Relaxed structures from a DFT study of these cases:
- bulk polar (Pca21) Hf0.5Zr0.5O2; ordered alloy, stress-free
- bulk fcc Ir; stress-free
- a shorted capacitor of polar (Pca21) Hf0.5Zr0.5O2 (111) between Ir(111) electrodes; 8 cation planes thick, ordered alloy, fcc Ir strained to fit the film, abrupt single-domain model

They can include metastable forms, forms that only their symmetry keeps from distorting, and reference structures, such as a clean host or a free molecule. Many lattices were held, and may come from another functional. Learned potentials proposed many of the starting structures, and made any amorphous part.

A periodic stack of film and electrode (16 Hf, 35 Ir, 64 O and 16 Zr atoms), relaxed in r2SCAN+rVV10 with its third lattice vector free:
131
Lattice="-3.4862 6.227 0 -7.2698 0 0 0.709 -3.5807 35.1569" pbc="T T T"
Hf -8.968 3.236 0.156
O -3.443 2.006 0.486
O -9.075 5.324 0.894
O -6.987 3.061 0.954
O -0.671 0.413 1.619
O -4.599 3.753 1.884
O -3.351 -0.021 2.027
O -1.879 3.206 2.274
O -5.486 1.166 2.723
Hf -3.554 2.023 2.711
Zr -7.287 2.098 2.832
Zr -8.679 5.262 2.952
Hf -5.173 5.348 3.031
O -6.933 4.11 3.477
O -1.766 1.194 3.757
O -3.24 5.122 3.834
O -4.111 2.533 4.594
O -4.599 -0.383 4.919
O -6.841 2.114 5.024
O -5.359 5.328 5.172
O -8.974 3.297 5.632
Hf -7.021 4.14 5.686
Zr -3.514 4.217 5.788
Zr -1.416 1.166 5.871
Hf -5.172 1.25 5.978
O -6.954 0.001 6.405
O -5.236 3.333 6.719
O -3.226 1.014 6.791
O -7.591 4.637 7.567
O -8.093 1.738 7.853
O -3.052 4.236 7.97
O -5.362 1.22 8.108
O -1.704 -0.814 8.593
Hf -7.028 0.038 8.627
Zr -3.515 0.109 8.739
Zr -4.9 3.288 8.831
Hf -8.657 3.367 8.931
O -3.174 2.122 9.36
O -5.241 -0.77 9.671
O -6.712 3.122 9.743
O -7.593 0.531 10.512
O -4.309 3.856 10.809
O -3.053 0.127 10.919
O -8.848 3.34 11.061
O -5.189 1.306 11.544
Hf -3.245 2.155 11.578
Zr -7.001 2.227 11.688
Zr -4.903 -0.822 11.782
Hf -1.389 -0.741 11.884
O -6.66 4.241 12.312
O -1.46 1.347 12.616
O -6.714 -0.979 12.695
O -3.812 2.649 13.467
O -4.302 -0.243 13.758
O -6.537 2.244 13.864
O -1.58 -0.77 14.016
O -8.677 3.434 14.458
Hf -6.737 4.272 14.532
Zr -3.221 4.341 14.643
Zr -8.392 1.309 14.725
Hf -4.875 1.382 14.829
O -6.659 0.13 15.26
O -4.956 3.465 15.58
O -2.928 1.148 15.656
O -3.839 -1.445 16.414
O -7.755 1.921 16.654
O -10.022 4.331 16.809
O -5.054 1.355 16.972
O -1.409 -0.688 17.433
Hf -6.734 0.163 17.444
Zr -3.243 0.214 17.582
Zr -4.59 3.402 17.682
Hf -8.343 3.484 17.818
O -2.821 2.233 18.246
O -5.007 -0.644 18.541
O -6.391 3.363 18.631
O -7.424 0.84 19.207
O -3.856 4.051 19.6
O -2.832 0.21 19.73
O -8.509 3.511 19.997
O -4.852 1.555 20.25
Hf -2.966 2.295 20.423
Zr -4.555 -0.698 20.644
Hf -1.105 -0.601 20.578
Zr -6.719 2.287 20.583
O -2.694 -1.845 21.177
O -6.472 -0.27 21.286
O -8.555 1.395 21.338
Ir -2.108 -1.447 23.215
Ir -6.679 -0.517 23.323
Ir -4.108 0.388 23.338
Ir -3.534 3.011 23.289
Ir -4.689 -2.295 23.377
Ir -8.747 1.289 23.359
Ir -6.121 2.163 23.398
Ir -0.527 -1.698 25.458
Ir -5.171 -0.802 25.533
Ir -2.546 0.062 25.488
Ir -7.218 0.959 25.518
Ir -9.265 2.738 25.524
Ir -3.141 -2.586 25.562
Ir -4.581 1.875 25.565
Ir -6.246 -1.983 27.736
Ir -3.618 -1.082 27.746
Ir -1.006 -0.203 27.736
Ir -3.043 1.575 27.75
Ir -7.687 2.467 27.737
Ir -5.651 0.685 27.754
Ir -5.069 3.362 27.751
Ir -4.683 -2.258 29.887
Ir -2.056 -1.364 29.995
Ir -6.74 -0.501 29.966
Ir -4.09 0.408 29.978
Ir -8.755 1.284 29.955
Ir -6.141 2.177 29.974
Ir -3.545 3.063 29.975
Ir -3.162 -2.554 32.118
Ir -5.137 -0.79 32.097
Ir -7.202 0.998 32.098
Ir -9.218 2.814 32.068
Ir -0.506 -1.695 32.171
Ir -2.577 0.133 32.205
Ir -4.621 1.884 32.223
O -7.197 0.913 34.076
O -0.367 -1.928 34.222
O -2.614 0.566 34.319
O -4.792 1.766 34.579
O -4.939 -2.407 34.668
Hf -2.835 2.61 34.913
Zr -4.486 -0.414 35.06
Zr -6.69 2.645 35.07
